Relaxed structures: Na(110) on TaN-ended Ta2N(11−21) (ε-Fe2N structure)

The metal film is strained to fit the substrate, and the learned potential PET-MAD placed it. DFT then relaxed the substrate's upper half and the film's two nearest planes, with the rest of the film rigid.

The strained film alone (32 Na atoms), relaxed in r2SCAN+rVV10:
32
Lattice="7.2167 0 0 -2.8489 14.1494 0 0 0 30.8075" pbc="T T F"
Na 3.918 1.225 16.318
Na 0.308 1.289 16.305
Na -1.409 8.397 16.344
Na -0.595 12.02 16.348
Na 3.942 4.922 16.376
Na 0.342 4.971 16.402
Na 2.203 8.338 16.371
Na 3.002 12.008 16.366
Na 2.515 2.99 19.202
Na 6.121 2.997 19.204
Na 0.237 10.027 19.229
Na 5.125 6.526 19.31
Na 3.839 10.018 19.255
Na -1.935 13.595 19.298
Na 1.673 13.595 19.32
Na 1.517 6.52 19.35
Na 1.847 1.249 22.271
Na 5.456 1.249 22.271
Na 0.233 4.786 22.271
Na 3.841 4.786 22.271
Na -1.381 8.324 22.271
Na 2.227 8.324 22.271
Na 0.613 11.861 22.271
Na 4.221 11.861 22.271
Na 2.844 3.017 25.247
Na 6.453 3.017 25.247
Na 1.23 6.555 25.247
Na 4.838 6.555 25.247
Na -0.384 10.092 25.247
Na 3.224 10.092 25.247
Na -1.999 13.63 25.247
Na 1.61 13.63 25.247

The substrate's slab alone (24 N and 48 Ta atoms), relaxed in r2SCAN+rVV10:
72
Lattice="7.2167 0 0 -2.8489 14.1494 0 0 0 30.8075" pbc="T T F"
N 6.233 2.823 5.509
N 2.696 5.732 5.5
N 4.808 9.898 5.509
N 1.272 12.807 5.5
N 2.428 1.993 6.25
N -0.888 6.657 6.272
Ta 1.23 6.898 6.319
N 1.003 9.068 6.25
N -2.313 13.731 6.272
Ta -0.195 13.973 6.319
Ta 4.594 2.221 6.433
Ta -0.627 4.531 6.443
Ta 3.169 9.295 6.433
Ta -2.051 11.605 6.443
Ta 0.334 1.699 6.528
Ta -1.09 8.774 6.528
Ta 2.252 4.109 6.603
Ta 4.216 6.408 6.634
Ta 0.828 11.184 6.603
Ta 2.791 13.482 6.634
N 4.171 0.513 7.636
N 2.747 7.588 7.636
Ta 4.566 4.19 8.512
Ta 3.141 11.264 8.512
Ta 2.63 1.798 8.577
Ta -0.744 6.535 8.568
Ta 1.205 8.873 8.577
Ta -2.169 13.609 8.568
N 2.437 3.913 8.749
N 1.012 10.988 8.749
Ta 5.608 1.317 8.951
Ta 0.323 3.675 8.95
Ta 2.253 6.033 8.95
Ta 4.183 8.392 8.951
Ta -1.102 10.75 8.95
Ta 0.828 13.107 8.95
N 2.186 0.202 9.929
N 6.064 4.921 9.909
N 0.762 7.277 9.929
N 4.639 11.996 9.909
Ta 0.672 1.397 10.906
Ta 2.636 3.751 10.883
Ta 4.545 6.093 10.89
Ta -0.752 8.472 10.906
Ta 1.211 10.826 10.883
Ta 3.121 13.168 10.89
N 5.786 1.165 11.14
N 4.362 8.239 11.14
Ta 5.628 3.311 11.245
Ta 4.204 10.386 11.245
Ta 3.678 0.937 11.301
Ta 0.317 5.659 11.282
Ta 2.253 8.011 11.301
Ta -1.107 12.733 11.281
N 2.136 2.181 12.268
N 0.711 9.256 12.268
Ta 6.002 1.037 13.228
Ta 0.628 3.438 13.153
Ta 2.575 5.771 13.171
Ta 4.577 8.111 13.228
Ta -0.796 10.513 13.153
Ta 1.151 12.846 13.171
Ta 1.605 0.533 13.449
Ta 3.693 3.016 13.411
Ta 5.526 5.312 13.439
Ta 0.18 7.608 13.449
Ta 2.268 10.091 13.411
Ta 4.101 12.387 13.439
N 5.766 3.152 13.602
N 0.449 5.518 13.586
N 4.342 10.226 13.602
N -0.975 12.593 13.586

The strained film alone (32 Na atoms), relaxed in r2SCAN+rVV10:
32
Lattice="7.2167 0 0 -2.8489 14.1494 0 0 0 30.8075" pbc="T T F"
Na 1.576 0.675 15.737
Na 5.184 0.675 15.737
Na -0.038 4.212 15.737
Na 3.57 4.212 15.737
Na 1.956 7.749 15.737
Na 5.564 7.749 15.737
Na 0.342 11.287 15.737
Na 3.95 11.287 15.737
Na 2.573 2.443 18.713
Na 6.181 2.443 18.713
Na 0.959 5.981 18.713
Na 4.567 5.981 18.713
Na -0.656 9.518 18.713
Na 2.953 9.518 18.713
Na -2.27 13.056 18.713
Na 1.338 13.056 18.713
Na 1.576 0.675 21.689
Na 5.184 0.675 21.689
Na -0.038 4.212 21.689
Na 3.57 4.212 21.689
Na 1.956 7.749 21.689
Na 5.564 7.749 21.689
Na 0.342 11.287 21.689
Na 3.95 11.287 21.689
Na 2.573 2.443 24.666
Na 6.181 2.443 24.666
Na 0.959 5.981 24.666
Na 4.567 5.981 24.666
Na -0.656 9.518 24.666
Na 2.953 9.518 24.666
Na -2.27 13.056 24.666
Na 1.338 13.056 24.666
